Relaxed surfaces of Pd5Se2 (C2/c)

Miller indices refer to the conventional cell with roughly a = 13.9 Å, b = 6.1 Å, c = 5.6 Å, beta = 93.3°. A slab's termination, or an adsorbate's site, needn't be the most stable one. Unless it was free, the lattice is the bulk crystal's, which may come from another functional.

A (11-2) slab (50 Pd and 20 Se atoms), relaxed in r2SCAN with the first 26 atoms held:
70
Lattice="7.4997 0 0 -2.2001 12.2525 0 0 0 26.6626" pbc="T T F"
Pd 0.085 2.132 11.227
Pd 3.229 5.841 11.188
Se 2.394 3.482 11.281
Pd -1.875 11.455 11.446
Pd 2.851 1.051 11.725
Se 2.247 11.366 12.016
Se 4.195 7.896 12.144
Pd 5.791 5.96 12.435
Pd 0.817 7.807 12.714
Se 6.248 3.528 12.88
Pd 1.058 4.878 12.933
Pd 5.413 1.17 12.972
Pd 0.184 10.561 13.205
Pd 3.798 3.744 13.458
Pd 0.769 0.883 13.69
Pd 2.925 9.427 13.729
Se 5.234 10.776 13.783
Pd 3.166 6.498 13.948
Pd 5.691 8.345 14.227
Se -0.212 6.408 14.518
Se 1.735 2.938 14.647
Pd 3.331 1.002 14.937
Pd 5.857 2.849 15.216
Se 1.589 10.823 15.382
Pd 3.898 12.172 15.435
Pd 0.754 8.464 15.474
Se 4.461 9.108 7.449
Se 4.773 0.895 7.703
Se -0.51 4.864 7.685
Se 3.256 5.272 8.029
Se 0.695 9.143 8.106
Pd 1.178 6.73 8.175
Pd 2.726 10.623 8.213
Pd 3.574 2.865 8.491
Pd 6.445 2.589 8.607
Pd -1.288 7.742 8.623
Pd -1.534 10.428 8.855
Pd 2.855 0.213 9.085
Pd 3.571 7.541 9.087
Se 0.488 0.624 9.268
Pd 1.248 4.17 9.256
Pd 5.369 5.304 9.406
Pd 5.507 0.388 10.115
Pd 0.886 10.059 10.383
Pd 0.182 6.313 10.583
Pd 3.642 9.75 10.623
Pd 4.833 3.077 10.901
Pd -1.234 8.666 11.213
Pd 5.217 5.635 15.448
Pd -0.851 11.23 15.761
Pd 0.342 4.553 16.039
Pd 3.8 7.989 16.079
Pd 3.096 4.25 16.281
Pd 0.675 1.664 16.546
Pd -1.393 9.002 17.251
Se 5.694 1.429 17.395
Pd 2.738 10.133 17.403
Pd 3.326 1.844 17.576
Pd 0.403 6.765 17.568
Pd 5.522 3.878 17.81
Pd 5.264 6.563 18.04
Pd 5.037 11.714 18.057
Pd 0.415 11.444 18.164
Pd 1.254 3.679 18.45
Pd 2.794 7.573 18.485
Se 3.281 5.163 18.559
Se 0.723 9.038 18.627
Se 1.409 1.154 18.958
Se 4.49 9.435 18.978
Se -0.476 5.202 19.213

A (021) slab (40 Pd and 16 Se atoms), relaxed in r2SCAN with the first 22 atoms held:
56
Lattice="9.0102 0 0 0.7938 9.5904 0 0 0 25.0486" pbc="T T F"
Pd 8.418 1.052 11.013
Pd 1.598 3.12 11.02
Pd 6.162 5.84 11.043
Pd 7.044 8.552 11.061
Pd 3.77 0.602 11.327
Pd 4.652 3.314 11.345
Pd 9.216 6.034 11.368
Pd 2.395 8.102 11.375
Se 6.082 1.402 11.955
Pd 2.898 5.404 12.127
Se 9.125 8.395 12.462
Se 7.614 4.507 12.587
Pd 4.831 7.499 12.922
Se 0.853 1.91 13.094
Pd 3.165 2.71 13.722
Pd 5.334 4.801 13.673
Pd 7.523 6.869 13.681
Pd 3.077 9.589 13.704
Pd 5.337 0.192 14.029
Pd 7.527 2.26 14.036
Pd 0.685 4.351 13.987
Pd 1.567 7.062 14.006
Se 5.998 0.522 7.271
Se 7.745 4.064 7.663
Pd 2.781 8.493 8.32
Pd 3.714 1.185 8.445
Pd 8.975 2.059 8.457
Pd 5.737 8.372 8.539
Pd 1.037 4.597 8.565
Pd 7.63 6.301 8.735
Pd 8.578 9.053 8.651
Pd 5.577 4.295 8.781
Se 3.262 3.569 9.072
Se 0.938 7.034 9.074
Pd 6.169 1.673 9.447
Pd 3.289 5.962 9.5
Se 1.636 0.799 9.769
Pd 7.907 3.765 10.307
Se 4.688 7.66 10.538
Se 3.041 5.242 14.511
Pd 8.832 9.138 14.742
Se 5.3 2.513 15.279
Pd 4.44 6.941 15.549
Pd 0.766 1.639 15.602
Se 6.791 5.868 15.974
Se 4.467 9.334 15.977
Pd 9.109 6.602 16.314
Pd 2.152 8.607 16.268
Pd 8.162 3.85 16.398
Pd 1.992 4.531 16.509
Pd 6.692 8.306 16.484
Pd 6.97 1.253 16.592
Pd 3.221 2.128 16.603
Pd 4.948 4.41 16.729
Se 8.994 8.838 17.385
Se 0.937 2.791 17.777

A (31-1) slab (40 Pd and 16 Se atoms), relaxed in r2SCAN with the first 24 atoms held:
56
Lattice="8.2182 0 0 1.1375 8.9381 0 0 0 26.4531" pbc="T T F"
Pd 3.847 5.911 10.872
Pd 7.363 3.669 11.041
Se 4.913 3.677 11.31
Pd 3.511 1.557 11.377
Se 3.368 8.303 11.528
Se 1.499 3.27 11.795
Pd 0.218 1.078 11.946
Se 8.172 7.896 12.013
Pd 5.722 7.904 12.282
Pd 1.019 5.662 12.451
Pd 5.961 2.08 12.929
Pd 5.992 5.155 13.053
Pd 3.363 3.783 13.4
Pd 3.394 6.858 13.524
Pd 8.336 3.276 14.003
Pd 3.634 1.034 14.171
Se 1.184 1.042 14.44
Pd 9.137 7.86 14.507
Se 7.857 5.669 14.658
Se 5.988 0.635 14.925
Se 4.442 5.261 15.143
Pd 5.845 7.381 15.076
Pd 1.993 5.269 15.412
Pd 5.508 3.027 15.581
Se 1.422 5.847 7.58
Pd 1.896 3.38 7.687
Pd 2.794 7.816 7.814
Se 2.652 1.093 7.968
Se 6.488 1.585 8.058
Se 6.033 6.392 8.102
Pd 8.082 7.919 8.078
Pd 3.915 5.258 8.236
Pd 6.759 4.04 8.461
Pd 4.363 2.586 8.885
Pd 0.435 1.432 9.106
Pd 5 8.25 9.448
Pd 1.38 4.841 9.814
Pd 1.517 7.66 10.147
Pd 6.099 0.678 10.318
Pd 7.096 6.325 10.312
Pd 2.259 2.613 16.141
Pd 3.256 8.26 16.135
Pd 7.839 1.278 16.306
Pd 7.976 4.097 16.639
Pd 4.356 0.688 17.005
Pd 8.92 7.506 17.347
Pd 4.992 6.352 17.568
Pd 2.596 4.898 17.992
Pd 5.441 3.68 18.217
Pd 1.274 1.019 18.375
Se 3.322 2.547 18.351
Se 2.868 7.353 18.395
Se 6.704 7.845 18.485
Pd 6.562 1.122 18.639
Pd 7.46 5.558 18.767
Se 7.933 3.091 18.873

A (331) slab (70 Pd and 28 Se atoms), relaxed in r2SCAN:
98
Lattice="7.4997 0 0 -1.3171 17.635 0 0 0 26.3096" pbc="T T F"
Se 4.949 2.636 7.267
Se 1.254 5.214 7.716
Pd 6.357 4.559 7.785
Se 1.685 0.586 7.887
Se 4.761 11.201 7.893
Pd -0.929 16.056 7.994
Pd 3.848 15.083 8.092
Pd 5.123 0.362 8.231
Pd 1.106 14.185 8.161
Pd 3.387 4.163 8.316
Pd 0.955 11.531 8.342
Pd 6.082 13.207 8.421
Se 1.334 9.077 8.635
Se 5.036 7.693 8.754
Pd -0.039 6.923 9.016
Pd 2.679 6.851 8.973
Pd 6.426 9.885 9.095
Pd 3.304 12.613 9.218
Pd 1.564 16.678 9.299
Pd 2.757 1.896 9.719
Pd 5.508 2.704 9.685
Pd 0.734 3.9 9.732
Se 4.929 16.425 9.72
Pd 3.655 9.587 9.758
Pd 0.209 0.855 9.876
Pd 5.13 5.571 10.016
Se 1.927 14.497 10.415
Pd -0.513 15.239 10.726
Pd 0.323 12.418 10.824
Se 5.443 13.126 10.84
Pd 4.81 0.372 11.107
Pd 0.967 9.09 11.109
Pd 2.978 4.466 11.161
Pd 5.802 8.001 11.194
Se 2.423 11.182 11.333
Se 6.504 4.027 11.488
Pd 3.056 7.175 11.624
Pd 0.506 6.1 11.673
Pd 5.668 10.816 11.661
Pd 4.161 15.046 11.83
Pd 2.093 0.034 12.014
Se 3.391 2.255 12.128
Se 7.158 0.648 12.347
Pd 1.03 2.882 12.496
Pd 5.226 5.701 12.874
Pd 3.386 9.631 12.93
Pd 1.329 14.489 12.889
Se -0.591 9.085 13.092
Pd 3.426 12.549 13.119
Pd 6.237 13.18 13.191
Se 2.754 16.644 13.218
Pd 5.754 2.393 13.436
Pd 0.834 11.24 13.42
Pd 6.277 16.098 13.38
Pd 2.451 5.212 13.813
Se 3.822 7.447 13.962
Se 0.089 5.839 14.181
Pd 1.387 8.06 14.296
Pd 5.502 10.683 14.48
Pd 2.975 1.994 14.636
Pd 3.994 14.913 14.648
Pd 0.425 0.919 14.686
Se 4.476 4.067 14.822
Se -0.259 14.547 14.977
Pd 5.178 0.093 15.115
Pd 0.502 3.628 15.148
Pd 6.17 7.722 15.202
Pd 1.197 16.639 15.2
Se 4.22 12.603 15.469
Pd 1.84 13.311 15.486
Pd 2.676 10.491 15.583
Se 0.236 11.232 15.895
Pd 5.85 2.523 16.293
Pd 3.271 7.239 16.433
Pd 2.746 4.194 16.577
Pd 5.472 5.39 16.625
Pd 0.723 6.198 16.591
Se 4.734 9.304 16.59
Pd 6.008 16.142 16.552
Pd 0.599 9.051 17.011
Pd 6.359 13.116 17.092
Pd 3.237 15.844 17.215
Pd 0.801 1.243 17.336
Pd 3.519 1.171 17.293
Se 5.944 0.401 17.555
Se 0.829 16.652 17.674
Pd 3.581 12.522 17.889
Pd 0.093 3.931 17.993
Pd 1.208 14.198 17.967
Pd 5.857 7.732 18.078
Pd 1.057 11.544 18.149
Pd 5.815 10.646 18.217
Pd 3.092 9.673 18.315
Se 1.795 7.508 18.423
Se 4.902 14.528 18.416
Pd 4.623 3.535 18.524
Se 2.226 2.88 18.594
Se 6.031 5.458 19.043

A (111) slab (30 Pd and 12 Se atoms), relaxed in r2SCAN with the first 17 atoms held:
42
Lattice="7.4997 0 0 -2.0787 7.951 0 0 0 25.5139" pbc="T T F"
Pd 3.327 0.31 10.662
Pd 0.563 5.524 11.03
Pd 3.419 6.296 10.996
Pd 2.735 3.559 11.364
Pd -1.519 7.434 11.519
Pd -0.006 2.69 12.261
Pd 5.435 0.735 12.526
Se 2.057 1.302 12.63
Se 5.044 3.165 12.655
Se 1.398 4.659 13.227
Se 4.385 6.521 13.252
Pd 1.007 7.089 13.356
Pd -1.052 5.134 13.62
Pd 0.461 0.389 14.362
Pd 3.707 4.265 14.518
Pd 3.023 1.527 14.886
Pd 5.879 2.3 14.852
Se 0.736 3.551 7.221
Pd -0.203 1.266 7.589
Pd 5.769 3.809 7.843
Pd 2.385 1.869 8.341
Pd 0.269 5.769 8.347
Pd 4.946 6.353 8.505
Pd 2.833 4.543 8.593
Se 2.592 7.009 8.681
Se -0.802 7.826 9.105
Se 4.36 2.653 9.412
Pd 0.376 3.203 9.644
Pd 6.134 1.013 9.956
Pd 5.567 4.527 10.616
Pd 0.916 3.381 15.177
Pd 3.109 7.305 15.363
Pd 0.191 6.835 15.921
Pd 5.887 4.687 16.21
Se 5.363 7.273 16.602
Se 2.391 2.634 17.109
Pd 3.308 4.941 17.061
Pd 4.679 1.446 17.197
Pd -0.025 1.746 17.175
Se 1.902 6.871 17.575
Pd 0.686 4.521 17.702
Se 5.943 3.385 18.206

A (101) slab (50 Pd and 20 Se atoms), relaxed in r2SCAN with the first 28 atoms held:
70
Lattice="6.0737 0 0 0 15.1712 0 0 0 25.8044" pbc="T T F"
Pd 3.35 3.815 10.62
Pd 5.76 11.401 10.62
Pd 3.971 6.594 10.787
Pd 5.14 14.179 10.787
Pd 0.934 5.785 11.011
Pd 2.103 13.371 11.011
Pd 2.724 0.978 11.179
Pd 0.313 8.564 11.179
Se 5.025 1.236 12.13
Pd 0.966 2.996 12.147
Se 4.085 8.822 12.13
Pd 2.071 10.581 12.147
Se 5.025 4.756 12.163
Se 4.085 12.341 12.163
Pd 2.724 5.014 13.115
Pd 0.313 12.599 13.115
Pd 0.934 0.206 13.282
Pd 2.103 7.792 13.282
Pd 5.14 6.984 13.507
Pd 3.971 14.569 13.507
Pd 3.35 2.176 13.674
Pd 5.76 9.762 13.674
Se 1.048 2.434 14.626
Pd 5.108 4.194 14.642
Se 1.988 10.02 14.626
Pd 4.003 11.78 14.642
Se 1.048 5.954 14.659
Se 1.988 13.54 14.659
Se 4.101 6.388 7.054
Se 5.009 13.973 7.054
Se 4.856 2.45 7.173
Se 4.255 10.035 7.173
Pd 0.531 0.695 7.454
Pd 2.506 8.281 7.454
Pd 2.659 2.508 8.193
Pd 0.378 10.093 8.193
Pd 5.098 4.591 8.435
Pd 2.26 5.452 8.407
Pd 4.012 12.177 8.435
Pd 0.776 13.037 8.407
Pd 5.817 7.265 8.601
Pd 3.294 14.851 8.601
Pd 5.039 1.799 9.618
Se 0.998 3.568 9.601
Pd 4.072 9.385 9.618
Se 2.039 11.154 9.601
Se 1.094 0.013 9.698
Se 1.943 7.599 9.698
Pd 5.148 1.227 15.51
Pd 3.963 8.813 15.51
Pd 2.35 0.567 15.67
Pd 3.283 6.125 15.687
Pd 0.687 8.152 15.67
Pd 5.827 13.71 15.687
Pd 2.908 3.202 16.247
Pd 0.129 10.787 16.247
Pd 5.787 5.936 16.895
Pd 3.324 13.522 16.895
Pd 0.124 3.242 17.144
Pd 2.913 10.828 17.144
Pd 0.689 0.487 17.731
Pd 2.347 8.073 17.731
Pd 3.77 0.952 17.9
Pd 5.34 8.538 17.9
Pd 2.142 5.139 17.963
Pd 0.894 12.725 17.963
Se 4.111 3.283 18.357
Se 5 10.869 18.357
Se 4.05 6.576 18.48
Se 5.061 14.162 18.48

A (110) slab (20 Pd and 8 Se atoms), relaxed in r2SCAN with the first 12 atoms held:
28
Lattice="5.5361 0 0 -0.5158 7.482 0 0 0 24.7476" pbc="T T F"
Pd 3.968 4.834 10.3
Pd 0.362 0.081 10.453
Se 0.607 3.483 10.775
Pd 4.152 2.073 11.491
Pd 1.2 5.592 12.007
Se 2.161 0.596 12.057
Se 3.375 4.334 12.691
Pd 3.82 6.821 12.74
Pd 1.384 2.857 13.257
Se 4.929 1.447 13.973
Pd 5.174 4.85 14.295
Pd 1.568 0.097 14.448
Se 3.218 2.028 7.17
Pd 3.463 4.443 7.612
Pd 1.405 0.478 7.788
Se 4.545 6.48 8.334
Pd 5.106 2.345 8.739
Pd 1.072 5.208 8.982
Pd 2.354 2.596 9.407
Pd 2.694 7.32 9.818
Pd 2.326 5.092 14.929
Pd 3.182 2.334 15.341
Pd 3.948 7.204 15.766
Pd 0.43 2.585 16.009
Se 0.475 5.932 16.414
Pd 4.131 4.452 16.959
Pd 2.074 0.488 17.135
Se 2.318 2.903 17.577

A (511) slab (50 Pd and 20 Se atoms), relaxed in r2SCAN with the first 20 atoms held:
70
Lattice="8.2182 0 0 2.6564 12.6226 0 0 0 24.9803" pbc="T T F"
Se 7.442 0.433 10.537
Pd 8.206 4.881 10.724
Pd 1.879 8.571 11.191
Pd 3.686 1.709 11.573
Pd 5.577 5.4 12.04
Se 6.341 9.847 12.227
Pd 1.236 0.236 12.289
Se 7.127 3.34 12.41
Pd 1.359 3.074 12.453
Pd 2.332 6.061 12.467
Pd 7.722 7.658 12.514
Pd 8.695 10.646 12.528
Se 2.927 10.38 12.57
Pd 6.162 0.861 12.692
Se 3.713 3.872 12.753
Pd 4.477 8.32 12.94
Pd 6.368 12.01 13.407
Pd 8.175 5.148 13.789
Pd 10.066 8.839 14.257
Se 8.174 0.664 14.443
Se 4.441 9.86 7.005
Se 5.801 3.012 7.65
Se 8.586 9.376 7.819
Se 2.29 3.556 7.997
Pd 3.158 5.928 8.052
Pd 3.766 11.903 8.129
Pd 6.934 0.873 8.225
Pd 8.064 3.807 8.228
Pd 5.528 8.075 8.273
Pd 2.773 8.659 8.286
Pd 6.337 10.834 8.295
Pd 8.269 6.934 8.415
Pd 3.926 1.738 8.664
Pd 5.694 5.138 8.879
Pd 9.831 10.881 9.398
Pd 1.152 1.932 9.713
Se 1.841 6.376 10.049
Se 5.28 12.524 9.976
Pd 7.6 9.325 10.13
Pd 6.075 2.693 10.291
Pd 3.226 4.181 10.268
Se 6.576 6.942 10.298
Pd 7.691 12.274 10.277
Pd 4.364 10.043 10.448
Pd 4.147 7.172 10.461
Pd 5.69 3.676 14.533
Pd 5.907 6.547 14.519
Pd 2.363 1.445 14.704
Se 3.478 6.778 14.683
Pd 6.828 9.539 14.712
Pd 3.979 11.027 14.69
Pd 2.454 4.395 14.851
Se 8.214 7.344 14.931
Se 4.774 1.195 15.004
Pd 8.902 11.788 15.267
Pd 8.441 2.839 15.582
Pd 4.36 8.582 16.101
Pd 6.128 11.982 16.316
Pd 1.785 6.785 16.565
Pd 3.717 2.886 16.686
Pd 7.281 5.06 16.695
Pd 4.526 5.645 16.707
Pd 0.464 0.224 16.756
Pd 10.208 9.913 16.752
Pd 6.288 1.817 16.851
Pd 6.896 7.791 16.928
Se 7.764 10.164 16.983
Se 1.468 4.344 17.161
Se 4.253 10.708 17.33
Se 5.613 3.86 17.975
